Relaxed surfaces of Lu2CoRu3 (R-3m)

Miller indices refer to the conventional cell with roughly a = 5.2 Å, c = 12.7 Å. A slab's termination, or an adsorbate's site, needn't be the most stable one. Unless it was free, the lattice is the bulk crystal's, which may come from another functional.

A (0001) slab (6 Co, 12 Lu and 18 Ru atoms, net moment 7.5 μB), relaxed in r2SCAN:
36
Lattice="5.2147 0 0 0 9.0321 0 0 0 27.8154" pbc="T T F"
Co 0 9.021 7.793
Lu 2.607 1.49 8.189
Lu 0 5.977 8.258
Ru 0 1.55 9.665
Ru 1.337 3.768 9.719
Ru 3.878 3.768 9.719
Ru 1.31 8.255 9.7
Ru 3.905 8.255 9.7
Ru 2.607 6.007 9.755
Lu 2.607 1.501 11.295
Lu 0 6.014 11.325
Co 0 3.015 11.8
Co 2.607 7.527 11.825
Lu 0 0 12.327
Lu 2.607 4.511 12.353
Ru 2.607 0 13.908
Ru 1.297 2.249 13.903
Ru 3.918 2.249 13.903
Ru 0 4.516 13.908
Ru 1.297 6.783 13.912
Ru 3.918 6.783 13.912
Lu 0 0 15.489
Lu 2.607 4.521 15.463
Co 2.607 1.505 15.991
Co 0 6.017 16.015
Lu 0 3.018 16.49
Lu 2.607 7.531 16.52
Ru 1.31 0.778 18.116
Ru 3.905 0.778 18.116
Ru 2.607 3.025 18.06
Ru 1.337 5.264 18.096
Ru 3.878 5.264 18.096
Ru 0 7.482 18.15
Lu 0 3.055 19.557
Lu 2.607 7.542 19.627
Co 0 0.011 20.023

A (0001) slab (3 Co, 6 Lu and 9 Ru atoms, net moment 2.9 μB), relaxed in r2SCAN with the first 8 atoms held:
18
Lattice="5.2147 0 0 -2.6073 4.516 0 0 0 27.2869" pbc="T T F"
Lu 2.607 1.505 11.283
Co 0 3.011 11.812
Lu 0 0 12.34
Ru 2.607 0 13.908
Ru -1.304 2.258 13.908
Ru 1.304 2.258 13.908
Lu 0 0 15.475
Co 2.607 1.505 16.004
Co 0 0 7.8
Lu 2.607 1.505 8.186
Ru 0 1.516 9.709
Ru -1.294 3.758 9.709
Ru 1.294 3.758 9.709
Lu 0 3.011 16.497
Ru 1.293 0.747 18.106
Ru 3.921 0.747 18.106
Ru 2.607 3.023 18.106
Lu 0 3.011 19.542

A (10-11) slab (6 Co, 12 Lu and 18 Ru atoms, net moment 11.8 μB), relaxed in r2SCAN:
36
Lattice="5.2147 0 0 0 8.9078 0 0 0 27.9909" pbc="T T F"
Ru 2.607 5.895 7.851
Lu 2.607 2.879 8.218
Lu 0 7.487 8.159
Ru 1.258 0.762 9.714
Ru 3.956 0.762 9.714
Ru 1.229 5.146 9.686
Ru 3.986 5.146 9.686
Co 2.607 7.505 9.685
Co 0 2.931 9.762
Lu 2.607 2.929 11.347
Lu 0 7.389 11.335
Ru 2.607 8.852 11.843
Ru 0 4.411 11.922
Lu 0 1.414 12.415
Lu 2.607 5.877 12.362
Co 2.607 1.383 13.983
Ru 1.304 3.628 13.995
Ru 3.911 3.628 13.995
Co 0 5.874 14.008
Ru 1.304 8.082 13.995
Ru 3.911 8.082 13.995
Lu 0 1.38 15.629
Lu 2.607 5.843 15.576
Ru 2.607 2.845 16.069
Ru 0 7.312 16.148
Lu 0 4.327 16.644
Lu 2.607 8.775 16.656
Co 2.607 4.325 18.229
Ru 1.378 2.111 18.305
Ru 3.836 2.111 18.305
Ru 1.349 6.494 18.277
Ru 3.866 6.494 18.277
Co 0 8.659 18.306
Lu 0 4.377 19.773
Lu 2.607 8.677 19.831
Ru 0 1.361 20.14

A (01-12) slab (6 Co, 12 Lu and 18 Ru atoms, net moment 8.6 μB), relaxed in r2SCAN:
36
Lattice="5.161 0 0 0 10.4294 0 0 0 26.244" pbc="T T F"
Ru 0.027 7.828 7.85
Co 2.677 7.827 7.861
Lu 3.91 0.019 8.446
Lu 3.909 5.205 8.455
Ru 1.337 6.328 9.367
Ru 1.336 9.325 9.363
Ru 1.309 1.406 9.475
Ru 1.31 3.815 9.465
Lu 3.944 7.831 10.331
Lu 3.955 2.601 10.448
Co 0.072 0.016 11.278
Co 0.068 5.198 11.26
Ru 2.701 5.228 11.253
Ru 2.695 10.416 11.262
Lu 1.416 2.595 12.223
Lu 1.398 7.835 12.165
Ru 4.017 1.297 13.147
Ru 4.006 3.911 13.122
Ru 3.995 6.525 13.097
Ru 4.006 9.126 13.122
Lu 1.435 5.227 14.021
Lu 1.452 10.416 14.079
Ru 0.149 2.594 14.991
Co 2.783 2.624 14.984
Ru 0.156 7.835 14.982
Co 2.778 7.806 14.966
Lu 4.057 5.221 15.796
Lu 4.067 10.42 15.913
Ru 1.54 4.007 16.779
Ru 1.541 6.416 16.769
Ru 1.514 1.494 16.877
Ru 1.514 8.926 16.881
Lu 4.103 2.617 17.789
Lu 4.102 7.803 17.798
Co 0.174 10.424 18.383
Ru 2.823 10.423 18.394

A (01-15) slab (10 Co, 20 Lu and 30 Ru atoms, net moment 17.5 μB), relaxed in r2SCAN:
60
Lattice="9.0012 0 0 -3.021 9.9822 0 0 0 26.2265" pbc="T T F"
Ru 2.094 3.38 7.788
Lu 6.95 2.106 8.386
Lu 5.277 6.997 8.417
Ru 0.828 1.496 8.77
Co 4.245 4.018 8.834
Ru -0.033 4.181 8.788
Ru -0.887 6.634 8.82
Ru -1.57 8.983 8.813
Co 2.945 9.071 8.811
Lu 3.663 1.106 8.91
Lu 2.07 6.113 8.924
Ru 6.612 4.718 9.746
Ru 5.163 9.712 9.785
Lu 2.163 3.378 10.668
Lu 0.612 8.381 10.666
Co 1.452 0.44 10.948
Ru 5.934 0.476 10.852
Ru 5.198 2.892 10.87
Ru 4.372 5.437 10.888
Ru 3.64 7.891 10.874
Co -0.079 5.417 10.951
Lu 8.203 2.469 11.195
Lu 6.648 7.451 11.201
Ru 3.631 1.109 11.983
Ru 2.106 6.101 11.983
Lu 6.597 4.712 12.83
Lu 5.095 9.702 12.848
Ru 1.364 1.764 13.121
Co 5.871 1.761 13.108
Ru 0.6 4.268 13.113
Ru -0.163 6.771 13.106
Co 4.331 6.775 13.118
Ru -0.91 9.259 13.113
Lu 3.606 3.824 13.396
Lu 2.086 8.816 13.379
Ru 8.096 2.435 14.244
Ru 6.571 7.427 14.244
Lu 3.554 1.085 15.026
Lu 1.999 6.067 15.032
Co 1.28 3.119 15.275
Ru 5.83 3.099 15.338
Co -0.251 8.096 15.278
Ru 6.562 0.645 15.353
Ru 5.004 5.644 15.357
Ru 4.268 8.059 15.375
Lu 0.589 0.155 15.56
Lu -0.962 5.158 15.559
Ru 2.018 8.806 16.442
Ru 3.59 3.817 16.48
Lu 8.132 2.422 17.302
Lu 6.539 7.43 17.317
Ru 2.088 1.902 17.406
Ru 1.234 4.355 17.439
Co 5.957 4.518 17.393
Co 4.236 9.447 17.415
Ru -0.25 9.535 17.413
Ru 0.373 7.04 17.456
Lu 4.925 1.539 17.81
Lu 3.252 6.43 17.841
Ru -0.893 5.155 18.438
